Relaxed structures from a DFT study of an O vacancy near the interface of amorphous HfO2 on amorphous InGaZnO4

They can include metastable forms and reference structures, such as a clean host or a free molecule. Learned potentials proposed many of the starting structures, and made any amorphous part.

A reaction's end (Ga20H2Hf40In20O159Zn20, charge +2), relaxed in HSE06:
261
Lattice="11 0 0 0 11 0 0 0 26.3517" pbc="T T T"
H 8.077 1.286 0.072
O 6.08 8.4 0.183
In 1.707 9.335 0.247
H 7.677 1.875 0.365
O 4.363 5.746 0.445
O 5.171 0.048 0.458
Ga 0.891 4.424 0.696
O 3.426 8.297 0.661
Zn 5.179 2.001 0.93
O 10.412 5.688 0.938
O 0.154 8.034 1.102
In 9.897 2.228 1.216
O 7.877 10.305 1.251
Zn 6.874 7.302 1.577
O 7.222 5.354 1.681
In 9.696 9.509 1.831
In 4.821 9.557 1.817
In 1.936 1.036 1.94
O 0.747 10.327 1.886
O 0.815 2.868 2.021
O 1.835 5.386 2.02
O 6.688 2.457 2.064
O 3.688 2.141 2.221
In 3.637 6.6 2.225
Ga 9.006 5.589 2.268
O 8.678 7.541 2.282
Zn 7.301 0.698 2.399
Ga 0.642 6.824 2.43
O 9.328 3.773 2.724
O 5.346 7.76 2.789
O 3.239 10.46 2.843
O 9.257 1.062 2.852
Zn 3.023 3.78 2.92
Zn 6.252 4.104 2.95
O 1.99 7.863 3.074
O 4.568 4.88 3.473
O 5.902 10.821 3.46
O 10.463 6.051 3.649
Ga 1.672 9.637 3.586
Zn 4.259 0.914 3.75
In 0.178 3.994 3.865
O 10.22 9.315 3.897
O 1.238 0.604 4.131
Zn 8.449 2.555 4.118
O 7.686 5.994 4.511
O 2.056 4.021 4.592
In 9.103 7.628 4.563
In 10.227 0.308 4.672
In 5.79 7.175 4.751
O 3.681 6.837 4.926
O 6.828 3.28 4.95
O 7.271 8.627 5.026
Ga 6.852 10.358 4.961
O 10.224 2.726 5.215
O 8.212 0.629 5.33
O 3.769 1.713 5.408
O 2.094 9.434 5.421
In 3.672 4.851 5.577
Ga 7.282 4.82 5.878
In 2.05 0.607 6.123
Zn 5.453 2.141 6.098
Ga 3.015 8.017 6.129
O 5.662 5.61 6.297
O 5.964 0.084 6.388
O 9.915 7.507 6.492
O 10.998 10.712 6.539
O 4.765 8.454 6.726
Zn 0.401 8.761 6.84
Ga 10.649 3.058 6.995
Ga 7.758 0.963 7.169
O 0.087 4.776 7.434
O 8.349 4.872 7.379
O 1.837 7.414 7.375
Ga 4.872 10.109 7.521
O 1.02 1.918 7.598
O 3.313 4.512 7.576
Ga 9.762 6.091 7.61
O 6.51 2.276 7.686
O 3.134 10.68 7.72
O 9.222 2.155 7.798
Zn 5.563 6.949 7.75
Zn 1.759 5.605 8.119
O 8.473 10.573 8.122
In 10.413 0.366 8.473
O 7.198 7.262 8.705
In 7.807 3.469 8.946
O 0.595 9.505 8.859
O 5.762 10.402 9.067
Zn 2.037 2.241 9.176
Ga 4.207 4.519 9.28
O 4.522 6.418 9.276
O 10.247 6.656 9.348
In 7.566 9.168 9.299
Ga 2.371 9.97 9.284
Zn 5.503 1.379 9.482
O 3.946 2.666 9.546
O 6.112 4.463 10.019
O 3.647 8.884 10.004
O 2.406 5.384 10.115
Ga 10.896 8.309 10.101
O 2.152 0.452 10.284
O 7.191 1.94 10.271
O 10.109 0.899 10.418
O 9.015 3.954 10.609
In 6.33 6.58 10.568
Ga 3.165 7.123 10.563
O 9.274 9.002 10.621
Ga 9.62 5.679 10.802
O 1.365 2.738 10.95
O 1.403 7.888 11.08
O 6.479 8.753 11.1
Ga 4.918 9.828 11.114
O 5.038 0.656 11.322
In 8.337 0.667 11.374
Zn 0.659 0.591 11.581
In 3.384 1.83 11.581
Ga 1.703 4.391 11.639
O 8.169 6.419 11.627
Zn 6.774 3.341 11.706
O 10.997 5.191 11.91
O 4.549 6.715 11.886
O 3.491 3.9 12.145
In 9.858 3.232 12.476
In 8.581 8.432 12.557
O 0.285 9.931 12.575
O 4.225 9.391 12.781
O 7.927 2.162 12.888
Ga 4.463 5.2 12.894
Ga 1.048 8.306 12.965
O 8.1 10.5 13.015
O 10.756 1.549 13.197
O 6.187 4.516 13.167
O 2.619 0.992 13.31
O 10.386 7.463 13.347
O 2.007 6.674 13.447
Zn 5.519 8.236 13.481
O 1.159 3.895 13.59
Zn 7.753 5.794 13.73
O 7.226 7.628 13.846
Zn 10.247 10.704 13.946
O 9.381 4.599 13.994
Hf 0.226 5.711 14.122
Zn 3.255 10.299 14.13
Hf 1.412 2.097 14.453
Hf 7.418 0.964 14.621
O 4.255 5.489 14.719
O 1.843 8.827 14.739
O 5.654 2.246 15.068
Hf 2.993 7.112 15.255
O 4.718 8.18 15.319
Hf 5.676 4.222 15.396
O 8.946 10.874 15.398
O 0.649 0.293 15.517
O 8.436 2.352 15.708
O 7.34 5.198 15.705
O 6.071 10.818 15.704
O 2.868 2.589 15.824
O 1.654 5.641 15.828
O 0.097 2.772 15.935
O 10.209 6.005 15.907
O 3.323 10.706 16.044
Hf 9.19 4.261 16.186
Hf 4.502 1.234 16.489
Hf 9.992 1.141 16.569
Hf 5.854 9.02 16.745
Hf 1.322 9.717 16.687
O 7.546 8.07 16.909
O 2.423 7.839 17.127
O 10.82 8.251 17.138
O 5.371 4.277 17.335
Hf 1.753 3.336 17.446
Hf 0.609 6.399 17.43
O 10.89 4.335 17.634
O 10.448 10.586 17.836
O 5.126 7.382 17.91
O 5.804 1.446 18.017
O 8.329 4.6 17.968
Hf 6.76 6.066 18.143
Hf 9.048 8.755 18.119
O 3.437 2.254 18.232
O 9.328 1.978 18.287
O 2.235 10.241 18.351
O 2.109 5.113 18.548
O 5.096 9.901 18.492
O 7.951 10.392 18.593
O 1.009 1.986 18.66
Hf 3.574 8.476 18.971
Hf 5.164 3.193 19.115
O 8.133 7.173 19.168
Hf 9.856 3.777 19.284
O 10.62 6.104 19.325
Hf 9.638 0.42 19.633
Hf 2.517 0.837 19.644
Hf 6.282 0.25 19.714
O 5.896 5.217 19.718
O 1.697 7.735 19.655
O 9.981 8.869 20.006
O 6.809 2.476 20.088
O 4.507 1.279 20.354
Hf 1.388 5.723 20.356
O 8.686 4.812 20.53
O 0.48 0.138 20.616
O 4.263 7.575 20.638
O 2.975 9.897 20.599
O 9.693 2.193 20.718
O 4.108 3.843 20.761
O 0.426 4.012 20.76
O 8.073 0.178 20.94
Hf 9.277 6.765 20.876
Hf 0.872 9.084 20.951
O 2.214 1.958 21.383
O 5.937 9.926 21.408
Hf 7.472 3.619 21.57
Hf 4.641 5.721 21.578
O 0.183 7.07 21.734
O 7.85 7.847 21.832
Hf 0.328 2.211 21.875
O 2.532 5.939 21.99
Hf 4.169 9.217 22.23
Hf 4.033 2.336 22.274
O 6.483 5.225 22.29
Hf 7.837 9.769 22.365
O 2.066 8.71 22.602
O 6.107 2.443 22.747
O 9.891 9.606 22.679
O 4.036 0.23 22.844
O 8.957 5.734 22.841
O 8.661 2.96 23.071
O 5.033 7.376 23.079
O 4.121 4.276 23.199
Hf 1.516 6.979 23.424
O 0.516 0.825 23.524
O 0.337 3.377 23.545
Hf 7.22 6.717 23.527
O 7.119 8.771 24.076
O 8.417 0.236 24.229
O 3.148 2.107 24.262
Hf 7.213 2.096 24.33
Hf 9.641 4.44 24.263
Hf 10.317 10.42 24.425
O 3.991 9.29 24.516
O 0.082 6.029 24.576
O 6.082 0.431 24.659
O 2.939 6.363 24.706
Hf 4.056 0.269 24.854
O 5.864 5.864 24.893
O 0.59 8.675 24.905
Hf 1.129 2.099 25.023
Hf 3.974 4.386 25.155
O 8.468 6.322 25.245
Hf 4.55 7.431 25.311
O 8.124 3.61 25.392
O 5.504 3.063 25.658
Hf 7.147 9.962 25.709
Hf 10.124 7.273 25.827
O 9.2 9.157 25.797
O 10.68 0.869 26.042
O 10.676 3.425 25.985
O 2.232 3.718 25.994
O 2.329 0.401 26.128
Zn 6.844 4.805 26.217
